Relaxed structures from a DFT study of Al on Si's site next to a vacancy of N in Si3N4 (P63/m)

They can include metastable forms and reference structures, such as a clean host or a free molecule. Learned potentials proposed many of the starting structures, and made any amorphous part.

A periodic cell (AlN95Si71, charge -1, net moment 1 μB), relaxed in DD-r2SCAN (24.8% exact exchange):
167
Lattice="0 -13.1054 0 11.3496 -6.5527 0 -3.7832 6.5527 11.5686" pbc="T T T"
N 8.572 -15.272 0.723
Si 5.371 -14.603 0.729
Si 9.963 -14.249 0.725
N 5.184 -12.892 0.725
N 1.359 -11.151 0.723
N 8.94 -11.141 0.718
Si -0.217 -10.447 0.726
Si 7.352 -10.45 0.727
N -0.018 -8.738 0.712
N 4.774 -8.697 0.727
Si 1.563 -8.067 0.715
Si 9.169 -8.057 0.727
Si 6.192 -7.71 0.741
N 1.403 -6.35 0.719
N 8.969 -6.343 0.718
N 5.154 -4.602 0.727
Si 3.58 -3.892 0.726
N 1.038 -2.179 0.71
N 3.793 -2.184 0.724
Si 2.419 -1.15 0.721
N 7.583 -8.731 0.77
N 6.504 -10.862 2.114
N 10.041 -8.477 2.146
N 10.327 -17.497 2.171
Si 7.77 -15.772 2.17
N 6.2 -15.059 2.171
N 2.375 -13.316 2.169
N 9.943 -13.305 2.167
Si 5.182 -11.913 2.169
Si 2.192 -11.599 2.173
Si 9.757 -11.575 2.191
N 3.763 -10.921 2.169
Si 3.953 -9.214 2.166
N 2.368 -8.53 2.157
N 6.169 -6.772 2.181
Si 1.378 -5.405 2.168
Si 8.936 -5.419 2.176
Si 5.984 -5.059 2.176
N 0.014 -4.371 2.152
N 2.778 -4.39 2.17
N 7.564 -4.376 2.171
Si 0.235 -2.669 2.163
N 8.575 -15.276 3.614
Si 5.374 -14.588 3.616
Si 9.962 -14.246 3.614
N 5.194 -12.876 3.615
N 1.351 -11.156 3.617
N 8.976 -11.098 3.614
Si -0.221 -10.445 3.617
Al 7.351 -10.144 3.614
N -0.019 -8.738 3.616
N 4.654 -8.648 3.617
Si 1.567 -8.07 3.616
Si 9.157 -8.128 3.614
Si 6.165 -7.78 3.616
N 1.407 -6.351 3.616
N 8.966 -6.375 3.615
N 5.153 -4.597 3.615
Si 3.582 -3.887 3.615
N 1.04 -2.186 3.616
N 3.796 -2.178 3.616
Si 2.417 -1.152 3.616
Si -1.592 -5.022 5.038
Si 5.182 -11.913 5.062
Si 2.191 -11.599 5.062
N 3.762 -10.922 5.066
N 6.503 -10.862 5.115
Si 3.952 -9.214 5.068
N 2.368 -8.531 5.076
N -1.407 -6.752 5.061
N 6.169 -6.772 5.05
Si 1.378 -5.405 5.064
Si 8.936 -5.419 5.054
Si 5.985 -5.059 5.053
N 0.015 -4.371 5.079
N 2.778 -4.39 5.059
N 7.565 -4.376 5.057
Si 0.236 -2.669 5.068
Si 7.771 -2.667 5.058
N 6.201 -1.953 5.06
N -1.309 -1.925 5.083
N 2.376 -0.211 5.065
N -1.022 2.161 5.063
N 8.573 -15.272 6.505
N 5.183 -12.892 6.506
N 1.358 -11.153 6.513
N 8.94 -11.14 6.51
Si -0.218 -10.447 6.509
Si 7.351 -10.45 6.502
N -0.019 -8.738 6.519
N 4.773 -8.697 6.507
N 7.582 -8.731 6.458
Si 1.562 -8.066 6.518
Si 9.168 -8.059 6.501
Si -1.386 -7.695 6.503
Si 6.191 -7.71 6.491
N 1.403 -6.349 6.513
N 8.969 -6.344 6.512
N 5.156 -4.601 6.502
Si 3.582 -3.892 6.503
N 1.038 -2.178 6.521
N 3.794 -2.184 6.509
Si 5.372 -1.497 6.504
Si 2.42 -1.15 6.513
Si 5.164 -11.947 7.949
N 6.172 -6.765 7.945
Si -1.584 -5.036 7.949
Si 5.987 -5.048 7.947
N 2.777 -4.387 7.948
N 3.782 -10.916 7.955
N 6.558 -10.931 7.969
Si 3.985 -9.207 7.952
N 2.402 -8.517 7.96
N -1.405 -6.755 7.953
Si 1.377 -5.4 7.956
N 0.003 -4.367 7.963
N 7.566 -4.368 7.951
Si 0.216 -2.661 7.957
Si 7.773 -2.66 7.951
N -1.362 -1.955 7.955
N 6.2 -1.954 7.952
N 2.388 -0.205 7.96
Si -2.41 1.15 7.953
Si 2.201 1.512 7.955
N -1.015 2.166 7.96
Si 7.362 -10.444 9.404
N -0.001 -8.736 9.405
N 4.791 -8.712 9.399
N 7.567 -8.735 9.388
Si 1.58 -8.059 9.406
Si -1.375 -7.7 9.398
Si 6.191 -7.702 9.395
N 1.403 -6.343 9.403
N -2.41 -4.59 9.403
N 5.159 -4.595 9.392
Si 3.583 -3.893 9.393
N 1.013 -2.159 9.405
N 3.789 -2.183 9.406
Si -2.2 -1.51 9.395
Si 5.371 -1.504 9.398
Si 2.413 -1.15 9.407
N -2.381 0.207 9.4
N 5.185 0.211 9.397
N 1.368 1.954 9.404
Si -0.207 2.661 9.403
N -2.768 4.387 9.395
Si 5.157 -11.953 10.844
N 3.781 -10.92 10.844
N 6.551 -10.937 10.846
Si 3.988 -9.212 10.846
N 2.413 -8.509 10.849
N -1.398 -6.756 10.844
N 6.162 -6.758 10.841
Si -1.58 -5.038 10.849
Si 5.983 -5.039 10.848
N 0.002 -4.362 10.849
N 2.777 -4.379 10.827
N 7.569 -4.368 10.836
Si 7.781 -2.662 10.843
N -1.379 -1.964 10.842
N 6.206 -1.953 10.841
Si -2.408 1.15 10.846
N -1.009 2.163 10.848
Si 1.382 -5.394 10.851
Si 0.205 -2.654 10.85
N 2.391 -0.211 10.855
Si 2.202 1.504 10.851

A periodic cell (AlN95Si71, charge +2), relaxed in r2SCAN:
167
Lattice="0 -13.173 0 11.4081 -6.5865 0 -3.8027 6.5865 11.6245" pbc="T T T"
N 8.623 -15.333 0.723
Si 5.392 -14.708 0.715
Si 10.032 -14.331 0.715
N 5.185 -12.986 0.71
N 1.362 -11.211 0.721
N 9 -11.191 0.737
Si -0.212 -10.493 0.712
Si 7.414 -10.5 0.73
N -0.001 -8.782 0.711
N 4.828 -8.787 0.734
Si 1.59 -8.111 0.714
Si 9.188 -8.085 0.731
Si 6.213 -7.733 0.728
N 1.417 -6.386 0.723
N 9.014 -6.368 0.73
N 5.183 -4.553 0.697
Si 3.586 -3.898 0.713
N 1.043 -2.189 0.713
N 3.799 -2.19 0.731
Si 2.432 -1.147 0.716
N 7.608 -8.785 0.855
Si 5.1 -12.06 2.148
Si 9.861 -11.675 2.147
N 6.204 -6.7 2.071
Si 8.973 -5.377 2.143
Si 6.03 -5.004 2.128
N 10.388 -17.57 2.173
Si 7.825 -15.804 2.18
N 6.228 -15.135 2.181
N 2.392 -13.385 2.181
N 10.013 -13.382 2.176
Si 2.177 -11.665 2.174
N 6.58 -11.092 2.161
N 3.77 -10.999 2.169
Si 3.986 -9.289 2.17
N 2.414 -8.57 2.167
N 10.107 -8.526 2.167
Si 1.413 -5.457 2.177
N 0.023 -4.409 2.191
N 2.789 -4.407 2.179
N 7.615 -4.343 2.191
Si 0.284 -2.721 2.151
N 8.622 -15.303 3.635
Si 5.397 -14.707 3.635
Si 10.045 -14.325 3.634
N 5.23 -12.966 3.633
N 1.349 -11.222 3.632
Si 7.34 -11.172 3.633
N 8.997 -11.243 3.634
Si -0.219 -10.488 3.631
N 0.003 -8.781 3.631
N 4.756 -8.829 3.632
Si 1.598 -8.123 3.632
Si 9.806 -7.804 3.633
Al 5.668 -7.321 3.633
N 1.438 -6.394 3.633
N 9.05 -6.335 3.633
N 5.177 -4.672 3.634
Si 3.6 -3.924 3.635
N 1.004 -2.157 3.633
N 3.807 -2.205 3.635
Si 2.437 -1.154 3.632
Si 5.1 -12.061 5.118
Si 2.177 -11.665 5.089
N 6.58 -11.092 5.106
N 3.77 -11 5.096
Si 3.987 -9.289 5.095
N 2.415 -8.57 5.095
N -1.395 -6.795 5.092
Si 1.413 -5.457 5.089
Si 8.974 -5.377 5.123
Si -1.548 -5.088 5.122
Si 6.03 -5.004 5.139
N 0.023 -4.409 5.074
N 2.789 -4.407 5.091
N 7.615 -4.343 5.079
Si 0.283 -2.721 5.114
Si 7.825 -2.631 5.089
N 6.227 -1.963 5.09
N -1.301 -1.939 5.099
N 2.393 -0.213 5.083
N -1.02 2.189 5.089
N 6.204 -6.7 5.195
N 7.608 -8.785 6.411
N 8.621 -15.33 6.546
N 1.362 -11.213 6.541
N 9 -11.189 6.532
Si -0.212 -10.493 6.549
Si 7.413 -10.5 6.537
N -0.001 -8.781 6.546
N 4.831 -8.79 6.531
Si 1.591 -8.111 6.549
Si 9.187 -8.084 6.536
Si 6.213 -7.733 6.538
N 1.418 -6.385 6.543
N 9.012 -6.368 6.536
N 3.798 -2.191 6.543
Si 2.431 -1.149 6.549
N 5.187 -12.987 6.557
Si -1.375 -7.743 6.554
N 5.182 -4.553 6.571
Si 3.586 -3.899 6.557
N 1.043 -2.19 6.552
Si 5.391 -1.536 6.555
Si 5.183 -12.018 7.999
N 3.804 -10.98 7.992
N 6.594 -10.997 7.974
Si 4.016 -9.264 7.994
N 2.431 -8.56 7.994
N -1.406 -6.787 7.996
N 6.195 -6.799 8.001
Si 1.385 -5.431 7.996
Si -1.586 -5.067 8.003
Si 6.013 -5.069 8.004
N 0.001 -4.39 7.984
N 2.782 -4.407 8.003
N 7.605 -4.391 7.992
Si 0.208 -2.676 7.999
Si 7.814 -2.673 7.996
N -1.382 -1.968 7.973
N 6.23 -1.971 8.004
N 2.393 -0.205 7.992
Si -2.421 1.162 8.004
Si 2.21 1.519 7.993
N -1.024 2.183 7.994
Si 7.395 -10.496 9.437
N 0.001 -8.779 9.448
N 4.825 -8.769 9.447
N 7.606 -8.781 9.413
Si 1.595 -8.106 9.444
Si -1.381 -7.741 9.447
Si 6.22 -7.743 9.446
N 1.414 -6.379 9.444
N -2.428 -4.611 9.443
N 1.015 -2.177 9.444
Si -2.211 -1.519 9.438
Si 2.416 -1.156 9.443
N -2.392 0.204 9.445
N 5.219 0.206 9.447
N 1.373 1.969 9.439
Si -0.209 2.678 9.445
N -2.788 4.416 9.446
N 5.177 -4.617 9.455
Si 3.594 -3.913 9.454
N 3.802 -2.196 9.474
Si 5.394 -1.518 9.453
Si 5.184 -12.011 10.888
N 3.803 -10.979 10.904
N 6.583 -10.991 10.888
Si 4.013 -9.261 10.896
N 2.432 -8.554 10.895
N -1.413 -6.787 10.896
N 6.202 -6.791 10.899
Si 1.379 -5.431 10.891
Si -1.593 -5.065 10.895
Si 6.021 -5.07 10.892
N 0 -4.392 10.896
N 2.79 -4.408 10.917
N 7.607 -4.391 10.905
Si 0.21 -2.676 10.897
Si 7.815 -2.675 10.891
N -1.376 -1.976 10.89
N 6.223 -1.97 10.918
N 2.394 -0.213 10.889
Si -2.417 1.154 10.896
Si 2.209 1.518 10.886
N -1.022 2.178 10.895

A periodic cell (AlN95Si71), relaxed in r2SCAN:
167
Lattice="0 -13.173 0 11.4081 -6.5865 0 -3.8027 6.5865 11.6245" pbc="T T T"
N 8.624 -15.344 0.727
Si 5.384 -14.694 0.724
Si 10.031 -14.325 0.729
N 5.188 -12.977 0.714
N 1.372 -11.204 0.73
N 8.981 -11.203 0.72
Si -0.208 -10.496 0.733
Si 7.385 -10.517 0.709
N 0.007 -8.78 0.733
N 4.815 -8.749 0.719
Si 1.601 -8.104 0.733
Si 9.187 -8.103 0.725
Si 6.223 -7.747 0.721
N 1.412 -6.38 0.728
N 9.015 -6.378 0.729
N 5.177 -4.633 0.73
Si 3.592 -3.919 0.728
N 0.996 -2.159 0.734
N 3.794 -2.204 0.727
Si 2.415 -1.156 0.73
N 7.601 -8.788 0.77
N 6.526 -10.975 2.093
N 10.387 -17.581 2.185
Si 7.813 -15.836 2.181
N 6.224 -15.141 2.179
N 2.39 -13.378 2.182
N 10.003 -13.375 2.178
Si 5.176 -12.012 2.163
Si 2.203 -11.653 2.184
Si 9.816 -11.645 2.186
N 3.788 -10.976 2.185
Si 4.034 -9.268 2.177
N 9.992 -8.562 2.191
N 2.45 -8.546 2.188
N 6.236 -6.801 2.18
Si 1.38 -5.427 2.178
Si 8.985 -5.422 2.176
Si 6.021 -5.068 2.181
N 0.005 -4.384 2.166
N 2.786 -4.413 2.181
N 7.606 -4.384 2.181
Si 0.193 -2.672 2.186
N 8.624 -15.34 3.634
Si 5.391 -14.678 3.633
Si 10.03 -14.319 3.634
N 5.214 -12.954 3.633
N 1.364 -11.206 3.635
N 9.032 -11.175 3.633
Si -0.213 -10.492 3.637
Al 7.35 -10.503 3.633
N 0.005 -8.777 3.634
N 4.892 -8.777 3.633
Si 1.598 -8.101 3.632
Si 9.141 -8.102 3.634
Si 6.306 -7.746 3.632
N 1.404 -6.376 3.631
N 9.004 -6.375 3.635
N 5.179 -4.628 3.631
Si 3.595 -3.912 3.63
N 1 -2.162 3.633
N 3.8 -2.194 3.633
Si 2.416 -1.154 3.633
Si 5.175 -12.012 5.103
Si 2.203 -11.653 5.086
N 3.787 -10.976 5.084
Si 4.034 -9.268 5.088
N 2.45 -8.547 5.077
N -1.405 -6.788 5.089
N 6.236 -6.801 5.083
Si 1.38 -5.427 5.084
Si 8.986 -5.422 5.094
Si -1.592 -5.059 5.08
Si 6.022 -5.068 5.081
N 0.005 -4.384 5.099
N 2.787 -4.413 5.079
N 7.607 -4.384 5.085
Si 0.193 -2.672 5.08
Si 7.813 -2.663 5.087
N -1.415 -1.975 5.076
N 6.224 -1.968 5.087
N 2.39 -0.205 5.085
N -1.021 2.179 5.089
N 6.526 -10.975 5.172
N 8.624 -15.345 6.541
N 1.371 -11.205 6.542
N 8.981 -11.203 6.545
Si -0.21 -10.495 6.542
N 0.006 -8.78 6.534
N 7.601 -8.788 6.495
N 4.815 -8.749 6.546
Si 1.6 -8.104 6.532
Si 9.187 -8.103 6.543
Si -1.378 -7.738 6.539
Si 6.223 -7.747 6.543
N 1.411 -6.381 6.534
N 9.016 -6.378 6.542
N 5.178 -4.632 6.531
Si 3.593 -3.92 6.53
N 0.996 -2.159 6.531
N 3.794 -2.204 6.539
Si 5.385 -1.521 6.542
Si 2.415 -1.156 6.536
N 5.187 -12.977 6.552
Si 7.385 -10.517 6.555
Si 5.184 -12.018 7.998
N 3.803 -10.976 7.994
N 6.588 -11 8.019
Si 4.01 -9.259 7.995
N 2.425 -8.558 7.991
N -1.407 -6.793 7.995
N 6.206 -6.796 7.991
Si 1.38 -5.433 7.987
Si -1.592 -5.068 7.994
Si 6.018 -5.071 7.989
N 0 -4.39 7.994
N 2.784 -4.414 7.98
N 7.607 -4.39 7.988
Si 0.203 -2.674 7.988
Si 7.814 -2.672 7.993
N -1.385 -1.972 7.991
N 6.225 -1.975 7.993
N 2.392 -0.207 7.991
Si -2.42 1.158 7.996
Si 2.211 1.518 7.992
N -1.019 2.178 7.994
N -0.003 -8.784 9.446
N 4.817 -8.758 9.448
N 7.604 -8.784 9.439
Si 1.588 -8.106 9.443
Si -1.384 -7.742 9.448
Si 6.223 -7.744 9.447
N 1.406 -6.383 9.439
N 5.181 -4.62 9.437
Si 3.595 -3.918 9.43
N 1.013 -2.172 9.44
Si -2.214 -1.519 9.448
Si 5.39 -1.519 9.446
Si 2.419 -1.158 9.441
N -2.393 0.206 9.446
N 1.375 1.966 9.447
Si -0.21 2.674 9.448
N -2.79 4.414 9.449
Si 7.399 -10.503 9.458
N -2.424 -4.617 9.452
N 3.8 -2.199 9.45
N 5.21 0.205 9.452
Si 5.186 -12.015 10.9
N 3.803 -10.976 10.901
N 6.587 -10.994 10.909
Si 4.01 -9.258 10.901
N 2.422 -8.562 10.897
N -1.412 -6.794 10.901
N 6.202 -6.793 10.897
Si 1.382 -5.433 10.892
Si -1.589 -5.068 10.903
Si 6.013 -5.068 10.897
N 0.001 -4.39 10.901
N 2.786 -4.415 10.87
N 7.605 -4.39 10.894
Si 0.208 -2.674 10.894
Si 7.809 -2.673 10.901
N -1.377 -1.97 10.898
N 6.22 -1.973 10.901
N 2.401 -0.21 10.897
Si -2.423 1.155 10.899
Si 2.214 1.516 10.898
N -1.019 2.173 10.899

A periodic cell (AlN95Si71, charge -1, net moment 1 μB), relaxed in r2SCAN:
167
Lattice="0 -13.173 0 11.4081 -6.5865 0 -3.8027 6.5865 11.6245" pbc="T T T"
N 8.616 -15.35 0.727
Si 5.399 -14.678 0.732
Si 10.015 -14.322 0.728
N 5.212 -12.958 0.728
N 1.365 -11.209 0.727
N 8.985 -11.199 0.722
Si -0.218 -10.501 0.73
Si 7.389 -10.504 0.73
N -0.018 -8.783 0.715
N 4.798 -8.741 0.73
Si 1.571 -8.109 0.719
Si 9.216 -8.099 0.73
Si 6.223 -7.749 0.745
N 1.411 -6.383 0.723
N 9.016 -6.376 0.721
N 5.18 -4.625 0.731
Si 3.599 -3.912 0.73
N 1.044 -2.189 0.714
N 3.812 -2.195 0.728
Si 2.431 -1.156 0.724
N 7.622 -8.776 0.775
N 6.538 -10.918 2.125
N 10.381 -17.587 2.182
Si 7.811 -15.853 2.181
N 6.233 -15.136 2.182
N 2.387 -13.384 2.179
N 9.993 -13.374 2.177
Si 5.21 -11.974 2.179
Si 2.203 -11.659 2.183
Si 9.807 -11.635 2.202
N 3.783 -10.978 2.179
Si 3.973 -9.261 2.176
N 2.381 -8.574 2.167
N 10.093 -8.52 2.155
N 6.2 -6.806 2.192
Si 1.385 -5.433 2.179
Si 8.983 -5.447 2.187
Si 6.015 -5.085 2.187
N 0.014 -4.394 2.162
N 2.792 -4.413 2.181
N 7.603 -4.398 2.181
Si 0.237 -2.683 2.173
N 8.619 -15.354 3.632
Si 5.402 -14.663 3.633
Si 10.014 -14.319 3.632
N 5.223 -12.942 3.633
N 1.358 -11.214 3.635
N 9.019 -11.158 3.632
Si -0.222 -10.5 3.635
Al 7.388 -10.193 3.632
N -0.019 -8.783 3.633
N 4.678 -8.692 3.634
Si 9.201 -8.173 3.632
Si 1.575 -8.111 3.634
Si 6.199 -7.822 3.633
N 1.415 -6.384 3.633
N 9.014 -6.408 3.632
N 5.179 -4.62 3.632
Si 3.6 -3.907 3.632
N 1.045 -2.197 3.633
N 3.816 -2.189 3.634
Si 2.429 -1.158 3.634
Si 5.209 -11.974 5.087
Si 2.203 -11.659 5.087
N 3.782 -10.978 5.09
N 6.537 -10.918 5.138
Si 3.972 -9.261 5.092
N 2.381 -8.574 5.101
N -1.415 -6.787 5.085
N 6.199 -6.807 5.075
Si 1.385 -5.433 5.088
Si 8.983 -5.447 5.078
Si 6.015 -5.085 5.078
Si -1.601 -5.048 5.062
N 0.014 -4.394 5.104
N 2.793 -4.413 5.084
N 7.604 -4.399 5.082
Si 0.237 -2.683 5.093
Si 7.811 -2.68 5.083
N 6.233 -1.963 5.085
N -1.315 -1.934 5.108
N 2.388 -0.211 5.089
N -1.027 2.172 5.088
N 8.617 -15.35 6.536
N 5.211 -12.958 6.537
N 1.364 -11.211 6.544
N 8.985 -11.198 6.541
Si -0.219 -10.501 6.54
Si 7.388 -10.504 6.533
N 7.621 -8.776 6.488
N 4.797 -8.741 6.539
Si 1.57 -8.108 6.549
Si 9.216 -8.1 6.532
Si -1.394 -7.735 6.534
Si 6.222 -7.75 6.522
N 1.411 -6.382 6.545
N 9.016 -6.377 6.543
N 5.182 -4.625 6.533
Si 3.601 -3.912 6.534
N 3.814 -2.195 6.541
Si 5.4 -1.504 6.535
Si 2.432 -1.156 6.544
N -0.019 -8.783 6.55
N 1.044 -2.188 6.553
Si 5.191 -12.008 7.987
N 3.802 -10.972 7.994
N 6.592 -10.988 8.007
Si 4.006 -9.254 7.991
N 2.415 -8.561 7.999
N -1.413 -6.79 7.992
N 6.203 -6.799 7.984
Si 1.385 -5.428 7.994
Si -1.592 -5.062 7.987
Si 6.017 -5.075 7.986
N 0.003 -4.389 8.002
N 2.791 -4.411 7.986
N 7.605 -4.39 7.989
Si 0.217 -2.674 7.996
Si 7.814 -2.674 7.989
N -1.368 -1.965 7.993
N 6.232 -1.964 7.991
N 2.4 -0.205 7.998
Si -2.422 1.156 7.992
Si 2.212 1.52 7.993
N -1.021 2.176 7.998
Si 7.4 -10.498 9.449
N 4.816 -8.756 9.445
N 7.606 -8.78 9.433
Si -1.382 -7.739 9.443
Si 6.223 -7.741 9.44
N 1.411 -6.376 9.448
N -2.423 -4.614 9.448
N 5.185 -4.619 9.438
Si 3.601 -3.913 9.438
Si -2.211 -1.518 9.44
Si 5.399 -1.512 9.444
N -2.393 0.207 9.445
N 5.212 0.211 9.442
N 1.375 1.964 9.45
Si -0.209 2.674 9.448
N -2.782 4.411 9.44
N -0.001 -8.781 9.45
Si 1.588 -8.101 9.451
N 1.018 -2.169 9.451
N 3.809 -2.194 9.453
Si 2.425 -1.155 9.452
Si 5.184 -12.015 10.897
N 3.801 -10.976 10.896
N 6.585 -10.994 10.899
Si 4.009 -9.259 10.898
N 2.426 -8.553 10.901
N -1.405 -6.79 10.896
N 6.194 -6.792 10.894
Si 1.39 -5.421 10.903
Si -1.589 -5.064 10.901
Si 6.013 -5.065 10.901
N 0.002 -4.385 10.902
N 2.792 -4.402 10.88
N 7.608 -4.391 10.889
Si 0.206 -2.667 10.903
Si 7.821 -2.676 10.895
N -1.386 -1.974 10.894
N 6.239 -1.963 10.893
N 2.402 -0.212 10.908
Si -2.42 1.156 10.899
Si 2.213 1.512 10.903
N -1.014 2.174 10.901
